Relaxed structures: R-3c Ni3C(10-14) on P63/mmc Nb2AlC(0001)

3 cells of Ni3C(10-14) on 11 of Nb2AlC(0001), with [3-2-1-1] along [5-4-10]; the film is strained by +0.6% and −1.5% in the plane and +0.8% along its normal. The learned potential PET-MAD placed the film on the substrate, for up to three pairs of terminations. DFT then relaxed up to 6 Å on each side of the interface, with the rest of the substrate held and the rest of the film rigid, and the same atoms of each slab alone.

The interface (22 Al, 52 C, 44 Nb and 90 Ni atoms), relaxed in r2SCAN+rVV10:
208
Lattice="-1.5483 8.0452 0 -10.8381 -2.6817 0 0 0 38.4" pbc="T T F"
Al -10.834 -0.896 6.943
Al -7.737 -0.896 6.943
Al -4.64 -0.896 6.943
Al -9.285 1.786 6.943
Al -6.189 1.786 6.943
Al -3.092 1.786 6.943
Al -10.834 4.467 6.943
Al -7.737 4.467 6.943
Al -4.64 4.467 6.943
Al -1.544 4.467 6.943
Al -3.092 7.149 6.943
Nb -9.291 -1.79 9.159
Nb -10.839 0.892 9.159
Nb -7.743 0.892 9.159
Nb -4.646 0.892 9.159
Nb -1.55 0.892 9.159
Nb -9.291 3.573 9.159
Nb -6.194 3.573 9.159
Nb -3.098 3.574 9.159
Nb -7.743 6.255 9.159
Nb -4.646 6.255 9.159
Nb -1.55 6.255 9.159
C -9.291 0 10.395
C -6.194 0 10.395
C -3.098 0 10.395
C -0.001 0 10.395
C -10.839 2.682 10.395
C -7.742 2.682 10.395
C -4.646 2.682 10.395
C -1.549 2.682 10.395
C -9.291 5.364 10.395
C -6.194 5.364 10.395
C -3.098 5.364 10.395
Nb -10.838 -0.894 11.648
Nb -7.742 -0.894 11.648
Nb -4.645 -0.894 11.648
Nb -9.29 1.788 11.648
Nb -6.193 1.788 11.648
Nb -3.097 1.788 11.648
Nb -10.838 4.469 11.648
Nb -7.742 4.47 11.648
Nb -4.645 4.469 11.648
Nb -1.548 4.47 11.648
Nb -3.097 7.151 11.648
Al -9.29 -1.788 13.878
Al -10.838 0.894 13.878
Al -7.741 0.894 13.878
Al -4.645 0.894 13.878
Al -1.548 0.894 13.878
Al -9.29 3.576 13.878
Al -6.193 3.576 13.878
Al -3.097 3.576 13.878
Al -7.741 6.257 13.878
Al -4.645 6.257 13.878
Al -1.548 6.257 13.878
Nb -10.836 -0.891 16.131
Nb -7.737 -0.881 16.125
Nb -4.644 -0.878 16.129
Nb -9.278 1.763 16.129
Nb -6.175 1.788 16.135
Nb -3.104 1.794 16.119
Nb -1.542 4.439 16.101
Nb -10.828 4.457 16.089
Nb -7.741 4.473 16.094
Nb -4.638 4.478 16.126
Nb -3.103 7.14 16.119
C -10.835 -2.667 17.341
C -10.819 2.65 17.34
C -9.273 5.37 17.325
C -9.289 -0.007 17.398
C -6.169 0.023 17.379
C -3.106 -0.005 17.378
C -7.75 2.658 17.362
C -4.615 2.695 17.388
C -1.549 2.672 17.386
C -6.192 5.386 17.369
C -3.091 5.352 17.352
Nb -1.524 6.229 18.497
Nb -9.287 -1.83 18.565
Nb -1.568 0.861 18.589
Nb -9.232 3.61 18.601
Nb -6.225 3.6 18.557
Nb -7.687 6.297 18.63
Nb -7.734 0.849 18.677
Nb -10.849 0.936 18.68
Nb -4.558 0.943 18.71
Nb -3.073 3.585 18.674
Nb -4.667 6.277 18.689
C -4.572 -0.871 20.137
C -7.785 4.355 20.119
C -3.017 1.882 20.254
C -1.448 4.872 20.262
Ni -9.326 1.923 20.494
Ni -1.147 2.178 20.548
Ni -4.979 4.062 20.543
Ni -9.276 5.554 20.522
Ni -2.827 6.23 20.521
Ni -6.003 0.24 20.612
Ni -9.5 -0.519 20.791
Ni -2.998 0.033 20.818
Ni -6.91 2.458 20.754
Ni -11.067 3.722 20.818
C -11.107 5.618 20.871
C -7.914 0.767 20.997
Ni -6.804 5.645 21.039
Ni -2.747 3.838 21.202
Ni -4.408 1.98 21.628
Ni -0.4 0.162 21.662
Ni -11.24 1.391 21.763
Ni -8.533 3.755 21.869
Ni -4.599 5.827 21.955
Ni -7.466 -0.727 22.072
Ni -4.695 -0.518 22.612
Ni -8.721 1.293 22.711
Ni -2.113 1.957 22.691
Ni -6.123 3.822 22.682
Ni -10.475 5.491 22.685
Ni -2.057 5.756 22.738
Ni -10.358 -0.623 23.369
Ni -2.283 -0.438 23.445
C -0.902 0.807 23.404
C -10.436 1.237 23.446
Ni -6.369 1.306 23.367
C -5.006 2.57 23.382
Ni -7.761 5.611 23.447
C -6.288 -0.562 23.493
Ni -10.523 3.1 23.494
Ni -3.653 3.84 23.498
C -9.172 4.382 23.466
C -3.705 5.728 23.524
Ni -3.942 1.319 24.264
Ni -8.022 3.133 24.276
Ni -1.271 3.841 24.266
Ni -12.218 4.914 24.286
Ni -5.403 5.649 24.302
Ni -7.973 -0.654 24.357
Ni -9.653 1.269 25.142
Ni -1.431 1.403 25.129
Ni -5.555 3.155 25.126
Ni -9.692 4.986 25.14
Ni -5.516 -0.503 25.169
Ni -2.943 5.758 25.201
Ni -3.03 -0.498 25.949
Ni -7.159 1.29 25.949
Ni -11.288 3.078 25.949
Ni -9.886 -1.234 25.956
C -8.522 0.026 25.952
C -3.1 1.369 25.954
C -7.229 3.156 25.954
Ni -3.176 3.235 25.956
C -1.813 4.496 25.952
C -11.358 4.944 25.954
Ni -7.305 5.023 25.956
C -5.941 6.284 25.952
Ni -7.397 -1.214 26.773
Ni -4.764 1.324 26.776
Ni -8.893 3.112 26.776
Ni -0.688 3.255 26.773
Ni -4.817 5.043 26.773
Ni -2.184 7.582 26.776
Ni -4.928 -1.124 27.627
Ni -9.056 0.663 27.627
Ni -2.283 1.405 27.631
Ni -6.412 3.193 27.631
Ni -10.541 4.981 27.631
Ni -2.347 5.133 27.627
Ni -10.653 -1.253 28.427
Ni -6.65 0.683 28.439
Ni -10.779 2.471 28.439
Ni -3.944 3.217 28.427
Ni -8.072 5.005 28.427
Ni -4.07 6.94 28.439
C -6.594 -1.18 28.454
C -1.165 0.158 28.457
C -10.722 0.608 28.454
C -5.294 1.945 28.457
C -9.423 3.733 28.457
C -4.013 5.077 28.454
Ni -8.277 -1.188 29.231
Ni -4.132 0.714 29.227
Ni -8.261 2.501 29.227
Ni -1.568 3.281 29.231
Ni -5.697 5.069 29.231
Ni -1.552 6.971 29.227
Ni -5.76 -1.17 30.139
Ni -9.888 0.618 30.139
Ni -1.732 0.788 30.144
Ni -5.861 2.576 30.144
Ni -9.989 4.364 30.144
Ni -3.179 5.088 30.139
Ni -10.12 -1.885 30.876
Ni -7.467 0.672 30.87
Ni -11.596 2.46 30.87
Ni -3.411 2.585 30.876
Ni -7.539 4.373 30.876
Ni -4.886 6.929 30.87
C -8.793 -0.606 31.008
C -3.366 0.735 31.008
C -7.494 2.523 31.008
C -2.084 3.864 31.008
C -11.623 4.31 31.008
C -6.213 5.652 31.008
Ni -7.606 -1.84 31.497
Ni -5.077 0.73 31.493
Ni -9.206 2.518 31.493
Ni -0.897 2.629 31.497
Ni -5.026 4.417 31.497
Ni -2.497 6.987 31.493

The strained slab of R-3c Ni3C(10-14) alone (30 C and 90 Ni atoms), relaxed in r2SCAN+rVV10:
120
Lattice="-1.5483 8.0452 0 -10.8381 -2.6817 0 0 0 25.6" pbc="T T F"
Ni -5.287 0.099 7.236
Ni -9.417 1.886 7.236
Ni -1.121 2.011 7.245
Ni -5.25 3.8 7.245
Ni -9.379 5.588 7.245
Ni -2.708 6.355 7.236
C -8.239 0.659 7.73
C -2.821 1.998 7.733
C -6.951 3.786 7.733
C -1.53 5.128 7.73
C -11.079 5.574 7.733
C -5.658 6.916 7.73
Ni -9.568 -0.623 7.907
Ni -2.784 0.145 7.895
Ni -6.913 1.933 7.895
Ni -11.041 3.721 7.895
Ni -2.858 3.846 7.907
Ni -6.987 5.634 7.907
Ni -7.137 -0.551 8.615
Ni -0.327 0.167 8.607
Ni -11.267 1.236 8.615
Ni -4.456 1.955 8.606
Ni -8.585 3.743 8.606
Ni -4.557 5.705 8.616
Ni -4.624 -0.565 9.532
Ni -8.753 1.224 9.532
Ni -2.069 2.006 9.534
Ni -6.198 3.794 9.534
Ni -10.326 5.582 9.534
Ni -2.043 5.693 9.532
Ni -10.376 -0.629 10.315
C -6.304 -0.552 10.304
Ni -2.244 -0.482 10.332
C -0.893 0.79 10.296
C -10.433 1.235 10.304
Ni -6.373 1.306 10.332
C -5.022 2.578 10.296
Ni -10.502 3.094 10.331
Ni -3.666 3.84 10.314
C -9.151 4.366 10.296
Ni -7.795 5.628 10.314
C -3.723 5.705 10.304
Ni -7.976 -0.611 11.122
Ni -3.909 1.327 11.119
Ni -8.038 3.115 11.119
Ni -1.267 3.858 11.122
Ni -12.166 4.902 11.119
Ni -5.396 5.646 11.122
Ni -5.512 -0.524 11.998
Ni -9.641 1.263 11.998
Ni -1.423 1.402 11.99
Ni -5.552 3.191 11.99
Ni -9.681 4.978 11.99
Ni -2.932 5.733 11.998
Ni -9.878 -1.245 12.799
Ni -3.022 -0.509 12.791
C -8.514 0.016 12.794
Ni -7.151 1.279 12.791
C -3.092 1.358 12.796
Ni -11.28 3.067 12.791
C -7.221 3.146 12.796
Ni -3.168 3.224 12.799
C -1.805 4.485 12.794
C -11.35 4.933 12.796
Ni -7.297 5.012 12.799
C -5.933 6.273 12.794
Ni -7.389 -1.225 13.615
Ni -4.756 1.313 13.618
Ni -8.885 3.101 13.618
Ni -0.68 3.244 13.615
Ni -4.809 5.032 13.615
Ni -2.176 7.571 13.618
Ni -4.919 -1.135 14.469
Ni -9.048 0.653 14.469
Ni -2.275 1.394 14.473
Ni -6.404 3.182 14.473
Ni -10.533 4.97 14.473
Ni -2.339 5.122 14.469
Ni -10.645 -1.264 15.269
C -6.586 -1.191 15.296
C -1.157 0.147 15.299
C -10.714 0.597 15.296
Ni -6.642 0.672 15.282
C -5.286 1.935 15.299
Ni -10.771 2.46 15.282
Ni -3.936 3.206 15.269
C -9.415 3.722 15.299
Ni -8.064 4.994 15.269
C -4.005 5.066 15.296
Ni -4.062 6.929 15.282
Ni -8.269 -1.199 16.073
Ni -4.124 0.703 16.07
Ni -8.253 2.49 16.07
Ni -1.56 3.271 16.073
Ni -5.689 5.058 16.073
Ni -1.544 6.96 16.07
Ni -5.752 -1.181 16.981
Ni -9.88 0.607 16.981
Ni -1.724 0.777 16.986
Ni -5.853 2.565 16.986
Ni -9.981 4.353 16.986
Ni -3.171 5.077 16.981
Ni -10.112 -1.896 17.718
Ni -7.459 0.661 17.713
Ni -11.588 2.449 17.713
Ni -3.403 2.574 17.718
Ni -7.531 4.362 17.718
Ni -4.878 6.918 17.713
C -8.785 -0.616 17.851
C -3.358 0.724 17.851
C -7.487 2.512 17.851
C -2.076 3.853 17.851
C -11.615 4.3 17.851
C -6.205 5.641 17.851
Ni -7.598 -1.851 18.339
Ni -5.069 0.719 18.335
Ni -9.198 2.507 18.335
Ni -0.889 2.619 18.339
Ni -5.018 4.406 18.339
Ni -2.489 6.976 18.335

The interface (22 Al, 52 C, 44 Nb and 90 Ni atoms), relaxed in r2SCAN+rVV10:
208
Lattice="-1.5483 8.0452 0 -10.8381 -2.6817 0 0 0 38.4" pbc="T T F"
Al -10.834 -0.896 6.775
Al -7.737 -0.896 6.775
Al -4.64 -0.896 6.775
Al -9.285 1.786 6.775
Al -6.189 1.786 6.775
Al -3.092 1.786 6.775
Al -10.834 4.467 6.775
Al -7.737 4.467 6.775
Al -4.64 4.467 6.775
Al -1.544 4.467 6.775
Al -3.092 7.149 6.775
Nb -9.291 -1.79 8.991
Nb -10.839 0.892 8.991
Nb -7.743 0.892 8.991
Nb -4.646 0.892 8.991
Nb -1.55 0.892 8.991
Nb -9.291 3.573 8.991
Nb -6.194 3.573 8.991
Nb -3.098 3.574 8.991
Nb -7.743 6.255 8.991
Nb -4.646 6.255 8.991
Nb -1.55 6.255 8.991
C -9.291 0 10.227
C -6.194 0 10.227
C -3.098 0 10.227
C -0.001 0 10.227
C -10.839 2.682 10.227
C -7.742 2.682 10.227
C -4.646 2.682 10.227
C -1.549 2.682 10.227
C -9.291 5.364 10.227
C -6.194 5.364 10.227
C -3.098 5.364 10.227
Nb -10.838 -0.894 11.48
Nb -7.742 -0.894 11.48
Nb -4.645 -0.894 11.48
Nb -9.29 1.788 11.48
Nb -6.193 1.788 11.48
Nb -3.097 1.788 11.48
Nb -10.838 4.469 11.48
Nb -7.742 4.47 11.48
Nb -4.645 4.469 11.48
Nb -1.548 4.47 11.48
Nb -3.097 7.151 11.48
Al -9.29 -1.788 13.71
Al -10.838 0.894 13.71
Al -7.741 0.894 13.71
Al -4.645 0.894 13.71
Al -1.548 0.894 13.71
Al -9.29 3.576 13.71
Al -6.193 3.576 13.71
Al -3.097 3.576 13.71
Al -7.741 6.257 13.71
Al -4.645 6.257 13.71
Al -1.548 6.257 13.71
Nb -10.835 4.476 15.922
Nb -7.754 4.488 15.944
Nb -3.107 7.138 15.905
Nb -10.857 -0.867 15.959
Nb -7.742 -0.898 15.963
Nb -4.671 -0.881 15.963
Nb -9.299 1.778 15.951
Nb -6.18 1.788 15.968
Nb -3.119 1.813 15.961
Nb -4.656 4.462 15.962
Nb -1.545 4.465 15.964
C -3.137 0.015 17.119
C -0.011 0.013 17.134
C -9.304 -0.016 17.207
C -10.843 2.673 17.203
C -7.764 2.689 17.16
C -4.646 2.706 17.249
C -1.564 2.703 17.233
C -3.102 5.34 17.184
C -9.304 5.378 17.211
C -6.221 5.405 17.179
C -6.165 0.007 17.259
Nb -9.315 -1.776 18.445
Nb -1.605 0.828 18.36
Nb -7.712 0.907 18.38
Nb -9.322 3.587 18.42
Nb -6.241 3.609 18.397
Nb -4.635 6.267 18.378
Nb -1.541 6.32 18.352
Nb -3.043 3.609 18.528
Nb -10.854 0.869 18.56
Nb -4.605 0.941 18.584
Nb -7.791 6.265 18.552
C -7.924 -0.958 20.002
C -2.93 0.098 19.982
C -6.508 1.955 19.965
C -10.88 3.988 20.01
C -5.419 5.003 20.066
C -1.405 3.409 20.189
Ni -9.504 5.208 20.449
Ni -1.116 1.627 20.524
Ni -1.333 5.237 20.493
Ni -5.817 6.914 20.456
Ni -5.18 3.158 20.552
Ni -8.048 0.883 20.692
Ni -3.061 7.173 20.794
Ni -9.579 -0.939 21.004
Ni -9.776 2.668 20.983
Ni -7.095 4.922 20.975
Ni -5.642 0.758 21.107
Ni -2.913 3.244 21.212
Ni -3.171 0.836 21.733
Ni -7.088 -1.065 21.786
Ni -11.479 4.549 21.758
Ni -4.586 5.21 21.79
Ni -11.305 0.795 21.95
Ni -7.218 2.683 21.91
C -7.617 5.712 22.646
C -2.288 7.125 22.588
C -10.235 -0.508 22.712
C -4.757 0.82 22.739
C -8.902 2.633 22.656
Ni -9.016 4.49 22.719
Ni -4.722 -1.044 22.807
Ni -0.782 0.929 22.79
C -3.535 4.02 22.761
Ni -2.158 5.276 22.762
Ni -8.884 0.782 22.88
Ni -4.844 2.688 22.858
Ni -9.078 -1.742 23.488
Ni -6.456 0.767 23.539
Ni -10.585 2.631 23.505
Ni -6.494 4.513 23.509
Ni -3.897 7.05 23.497
Ni -2.409 2.728 23.557
Ni -1.41 7.135 24.326
Ni -10.751 0.103 24.407
Ni -3.975 0.888 24.409
Ni -8.118 2.684 24.382
Ni -4.035 4.634 24.419
Ni -8.178 6.353 24.35
C -8.286 -1.7 25.202
C -2.87 -0.361 25.201
Ni -8.362 0.166 25.205
Ni -1.506 0.903 25.198
C -6.998 1.427 25.201
Ni -5.635 2.69 25.198
C -1.577 2.769 25.202
C -11.127 3.215 25.201
Ni -9.764 4.478 25.198
C -5.705 4.557 25.202
Ni -1.653 4.636 25.205
Ni -5.781 6.424 25.205
Ni -9.95 -1.745 26.024
Ni -5.873 0.186 26.021
Ni -10.002 1.974 26.021
Ni -3.24 2.725 26.024
Ni -7.369 4.513 26.024
Ni -3.293 6.444 26.021
Ni -7.465 -1.661 26.874
Ni -3.405 0.28 26.871
Ni -7.534 2.068 26.871
Ni -0.755 2.809 26.874
Ni -11.662 3.856 26.871
Ni -4.884 4.596 26.874
C -10.468 -1.129 27.694
Ni -9.11 0.145 27.677
C -5.081 0.224 27.697
Ni -1.013 0.306 27.689
C -9.21 2.012 27.697
Ni -5.141 2.094 27.689
C -3.759 3.34 27.694
Ni -9.27 3.881 27.689
Ni -2.4 4.615 27.677
C -7.888 5.128 27.694
Ni -6.529 6.402 27.677
C -2.501 6.482 27.697
Ni -6.744 0.204 28.528
Ni -10.873 1.992 28.528
Ni -2.62 2.12 28.525
Ni -6.749 3.908 28.525
Ni -10.877 5.695 28.525
Ni -4.164 6.462 28.528
Ni -11.021 -0.477 29.323
Ni -4.24 0.257 29.332
Ni -8.369 2.044 29.332
Ni -4.312 3.992 29.323
Ni -8.44 5.78 29.323
Ni -1.66 6.514 29.332
Ni -8.669 -0.455 30.23
Ni -1.735 0.252 30.2
Ni -5.864 2.039 30.2
Ni -9.993 3.827 30.2
Ni -1.96 4.015 30.23
Ni -6.089 5.803 30.23
C -7.257 0.796 30.283
C -1.843 2.143 30.281
C -11.385 2.583 30.283
C -5.971 3.931 30.281
C -10.1 5.719 30.281
C -4.676 7.053 30.283
Ni -6.153 -0.467 30.943
Ni -10.282 1.321 30.943
Ni -3.573 5.79 30.943
Ni -10.217 -2.424 30.952
Ni -3.508 2.045 30.952
Ni -7.637 3.833 30.952
Ni -0.694 2.11 31.648
Ni -4.823 3.897 31.648
Ni -8.952 5.685 31.648
Ni -3.916 -0.187 31.664
Ni -8.045 1.6 31.664
Ni -1.336 6.07 31.664

The strained slab of R-3c Ni3C(10-14) alone (30 C and 90 Ni atoms), relaxed in r2SCAN+rVV10:
120
Lattice="-1.5483 8.0452 0 -10.8381 -2.6817 0 0 0 25.6" pbc="T T F"
C -8.113 -1.07 7.104
C -2.606 0.231 7.098
C -6.735 2.019 7.098
C -1.403 3.4 7.104
C -10.863 3.807 7.098
C -5.532 5.187 7.104
Ni -8.024 0.75 7.24
Ni -1.391 1.587 7.227
Ni -5.52 3.375 7.227
Ni -9.649 5.163 7.227
Ni -1.315 5.219 7.24
Ni -5.444 7.007 7.241
Ni -9.739 -1.143 7.905
Ni -5.647 0.802 7.899
Ni -9.775 2.589 7.899
Ni -3.03 3.327 7.904
Ni -7.158 5.114 7.905
Ni -3.066 7.059 7.899
Ni -7.229 -1.041 8.72
Ni -11.358 0.746 8.72
Ni -3.194 0.892 8.718
Ni -7.323 2.68 8.718
Ni -11.451 4.468 8.718
Ni -4.649 5.216 8.72
Ni -4.757 -1.008 9.582
C -10.247 -0.484 9.558
Ni -8.886 0.78 9.582
C -4.842 0.867 9.564
Ni -0.788 0.94 9.595
C -8.971 2.655 9.564
Ni -4.917 2.728 9.595
C -3.538 3.985 9.558
Ni -9.046 4.516 9.595
Ni -2.176 5.25 9.582
C -7.667 5.773 9.558
C -2.261 7.124 9.564
Ni -9.134 -1.737 10.376
Ni -6.509 0.798 10.382
Ni -10.637 2.586 10.382
Ni -2.425 2.732 10.376
Ni -6.554 4.52 10.376
Ni -3.928 7.055 10.382
Ni -6.652 -1.646 11.243
Ni -10.781 0.142 11.243
Ni -4.029 0.903 11.247
Ni -8.158 2.69 11.247
Ni -4.072 4.612 11.243
Ni -1.449 7.16 11.247
Ni -1.544 0.913 12.049
Ni -5.673 2.701 12.049
Ni -9.802 4.489 12.049
C -8.323 -1.689 12.053
C -2.907 -0.35 12.052
Ni -8.399 0.177 12.056
C -7.036 1.438 12.052
C -1.614 2.78 12.053
C -11.165 3.226 12.052
C -5.743 4.568 12.053
Ni -1.69 4.647 12.056
Ni -5.819 6.434 12.056
Ni -9.987 -1.734 12.875
Ni -5.911 0.197 12.872
Ni -10.04 1.985 12.872
Ni -3.278 2.736 12.875
Ni -7.406 4.524 12.875
Ni -3.33 6.455 12.872
Ni -7.502 -1.65 13.725
Ni -3.442 0.291 13.722
Ni -7.571 2.079 13.722
Ni -0.793 2.82 13.725
Ni -11.7 3.867 13.722
Ni -4.922 4.607 13.725
C -10.506 -1.118 14.545
Ni -9.147 0.156 14.528
C -5.119 0.235 14.548
Ni -1.05 0.317 14.54
C -9.248 2.023 14.548
Ni -5.179 2.104 14.54
C -3.796 3.351 14.545
Ni -9.308 3.892 14.54
Ni -2.438 4.625 14.528
C -7.925 5.139 14.545
Ni -6.567 6.413 14.528
C -2.538 6.492 14.548
Ni -6.782 0.215 15.379
Ni -10.911 2.003 15.379
Ni -2.657 2.131 15.376
Ni -6.786 3.918 15.376
Ni -10.915 5.706 15.376
Ni -4.201 6.473 15.379
Ni -11.058 -0.466 16.174
Ni -4.278 0.267 16.183
Ni -8.406 2.055 16.183
Ni -4.349 4.003 16.174
Ni -8.478 5.791 16.174
Ni -1.697 6.525 16.183
Ni -8.707 -0.444 17.081
Ni -1.772 0.263 17.051
C -7.294 0.806 17.134
Ni -5.901 2.05 17.051
C -1.88 2.154 17.132
C -11.423 2.594 17.134
Ni -10.03 3.838 17.051
C -6.009 3.942 17.132
Ni -1.997 4.026 17.081
C -10.138 5.73 17.132
Ni -6.126 5.814 17.081
C -4.713 7.064 17.134
Ni -10.255 -2.413 17.803
Ni -6.191 -0.456 17.794
Ni -10.319 1.332 17.794
Ni -3.546 2.056 17.803
Ni -7.674 3.844 17.803
Ni -3.61 5.801 17.794
Ni -3.954 -0.176 18.515
Ni -8.082 1.611 18.515
Ni -0.732 2.12 18.499
Ni -4.86 3.908 18.499
Ni -8.989 5.696 18.499
Ni -1.373 6.081 18.515

The interface (22 Al, 52 C, 44 Nb and 90 Ni atoms), relaxed in r2SCAN+rVV10:
208
Lattice="-1.5483 8.0452 0 -10.8381 -2.6817 0 0 0 38.4" pbc="T T F"
Al -10.834 -0.896 6.737
Al -7.737 -0.896 6.737
Al -4.64 -0.896 6.737
Al -9.285 1.786 6.737
Al -6.189 1.786 6.737
Al -3.092 1.786 6.737
Al -10.834 4.467 6.737
Al -7.737 4.467 6.737
Al -4.64 4.467 6.737
Al -1.544 4.467 6.737
Al -3.092 7.149 6.737
Nb -9.291 -1.79 8.953
Nb -10.839 0.892 8.953
Nb -7.743 0.892 8.953
Nb -4.646 0.892 8.953
Nb -1.55 0.892 8.953
Nb -9.291 3.573 8.953
Nb -6.194 3.573 8.953
Nb -3.098 3.574 8.953
Nb -7.743 6.255 8.953
Nb -4.646 6.255 8.953
Nb -1.55 6.255 8.953
C -9.291 0 10.189
C -6.194 0 10.189
C -3.098 0 10.189
C -0.001 0 10.189
C -10.839 2.682 10.189
C -7.742 2.682 10.189
C -4.646 2.682 10.189
C -1.549 2.682 10.189
C -9.291 5.364 10.189
C -6.194 5.364 10.189
C -3.098 5.364 10.189
Nb -10.838 -0.894 11.442
Nb -7.742 -0.894 11.442
Nb -4.645 -0.894 11.442
Nb -9.29 1.788 11.442
Nb -6.193 1.788 11.442
Nb -3.097 1.788 11.442
Nb -10.838 4.469 11.442
Nb -7.742 4.47 11.442
Nb -4.645 4.469 11.442
Nb -1.548 4.47 11.442
Nb -3.097 7.151 11.442
Al -9.29 -1.788 13.672
Al -10.838 0.894 13.672
Al -7.741 0.894 13.672
Al -4.645 0.894 13.672
Al -1.548 0.894 13.672
Al -9.29 3.576 13.672
Al -6.193 3.576 13.672
Al -3.097 3.576 13.672
Al -7.741 6.257 13.672
Al -4.645 6.257 13.672
Al -1.548 6.257 13.672
Nb -10.84 -0.919 15.91
Nb -7.737 -0.906 15.915
Nb -4.641 -0.902 15.908
Nb -9.29 1.785 15.895
Nb -6.199 1.782 15.907
Nb -3.1 1.788 15.937
Nb -10.843 4.462 15.916
Nb -7.74 4.472 15.905
Nb -4.652 4.458 15.935
Nb -1.569 4.45 15.918
Nb -3.111 7.146 15.916
C -9.254 -0.012 17.136
C -7.755 2.688 17.125
C -6.206 -0.033 17.151
C -3.092 0.019 17.18
C -10.852 2.679 17.157
C -4.67 2.681 17.189
C -1.551 2.658 17.177
C -12.38 5.346 17.152
C -3.132 5.343 17.176
C -9.302 5.37 17.173
C -6.171 5.365 17.178
Nb -10.779 0.888 18.322
Nb -7.726 0.907 18.421
Nb -4.681 0.872 18.374
Nb -1.505 0.892 18.446
Nb -9.309 3.585 18.385
Nb -6.231 3.579 18.423
Nb -7.728 6.236 18.399
Nb -1.584 6.216 18.373
Nb -4.64 6.284 18.429
Nb -9.275 -1.757 18.453
Nb -3.134 3.547 18.484
Ni -7.536 -0.864 20.209
Ni -3.224 1.494 20.198
Ni -1.253 3.356 20.247
Ni -11.908 4.897 20.243
Ni -8.038 2.66 20.26
Ni -4.727 4.79 20.3
Ni -5.369 2.526 20.601
Ni -5.081 -0.671 20.652
Ni -9.438 0.729 20.667
Ni -9.379 4.803 20.685
Ni -2.517 5.516 20.728
Ni -0.95 1.189 21.062
Ni -10.823 2.748 21.073
Ni -6.976 4.795 21.263
Ni -4.157 7.303 21.369
C -5.576 6.069 21.456
C -6.861 2.92 21.659
C -1.47 4.391 21.748
C -10.878 4.548 21.725
C -8.226 -0.207 21.773
Ni -6.831 1.009 21.758
Ni -9.479 -1.54 21.859
C -2.612 1.137 21.857
Ni -2.961 3.145 21.915
Ni -7.016 -1.469 22.539
Ni -4.345 1.06 22.527
Ni -11.168 0.441 22.552
Ni -8.539 2.91 22.553
Ni -4.604 4.887 22.633
Ni -1.765 7.271 22.564
Ni -6.109 6.716 23.213
Ni -6.04 2.983 23.31
Ni -8.679 0.458 23.417
Ni -10.185 4.73 23.414
Ni -1.958 4.927 23.433
Ni -1.931 1.241 23.518
Ni -10.258 -1.464 24.217
C -6.156 -1.416 24.18
C -0.782 -0.058 24.197
C -10.348 0.407 24.214
Ni -6.267 0.456 24.188
C -4.93 1.737 24.177
C -9.037 3.525 24.219
Ni -7.647 4.775 24.162
C -3.647 4.904 24.212
Ni -3.728 6.767 24.171
Ni -10.411 2.277 24.263
Ni -3.601 3.032 24.289
Ni -7.838 -1.44 25.026
Ni -3.824 0.491 25.028
Ni -7.895 2.291 25.012
Ni -1.169 3.057 25.035
Ni -12.078 4.067 25.043
Ni -5.31 4.833 25.035
Ni -9.525 0.44 25.883
Ni -1.323 0.584 25.879
Ni -5.452 2.372 25.879
Ni -9.581 4.16 25.879
Ni -2.815 4.91 25.883
Ni -6.944 6.698 25.883
Ni -9.767 -2.065 26.706
C -8.404 -0.804 26.702
Ni -7.041 0.46 26.699
C -2.982 0.538 26.704
Ni -11.17 2.248 26.699
C -7.111 2.326 26.704
Ni -3.058 2.405 26.706
C -1.694 3.666 26.702
C -11.24 4.114 26.704
Ni -7.187 4.193 26.706
C -5.823 5.454 26.702
Ni -4.46 6.717 26.699
Ni -4.653 0.49 27.515
Ni -8.781 2.278 27.515
Ni -0.57 2.418 27.509
Ni -4.699 4.206 27.509
Ni -8.828 5.994 27.509
Ni -2.072 6.748 27.515
Ni -8.934 -0.163 28.371
Ni -2.172 0.582 28.379
Ni -6.301 2.37 28.379
Ni -10.429 4.158 28.379
Ni -2.224 4.306 28.371
Ni -6.353 6.094 28.371
Ni -10.518 -2.085 29.16
C -10.602 -0.218 29.19
Ni -6.547 -0.137 29.166
C -5.177 1.121 29.191
Ni -10.676 1.651 29.166
Ni -3.808 2.385 29.16
C -9.306 2.909 29.191
Ni -7.937 4.172 29.16
C -3.893 4.251 29.19
C -8.022 6.039 29.19
Ni -3.966 6.12 29.166
C -2.596 7.378 29.191
Ni -4.08 -0.117 30.05
Ni -8.209 1.671 30.05
Ni -1.409 2.413 30.047
Ni -5.538 4.201 30.047
Ni -9.667 5.989 30.047
Ni -1.5 6.141 30.05
Ni -9.803 -0.171 30.866
Ni -1.57 -0.028 30.858
Ni -5.699 1.76 30.858
Ni -9.827 3.548 30.858
Ni -3.094 4.298 30.866
Ni -7.222 6.086 30.866
Ni -7.414 -0.136 31.523
Ni -11.543 1.652 31.523
Ni -3.22 1.713 31.534
Ni -7.349 3.501 31.534
Ni -11.477 5.289 31.534
Ni -4.833 6.121 31.523
C -8.71 -1.402 31.666
C -3.204 -0.102 31.67
C -7.332 1.686 31.67
C -2.001 3.067 31.666
C -11.461 3.473 31.67
C -6.13 4.855 31.666
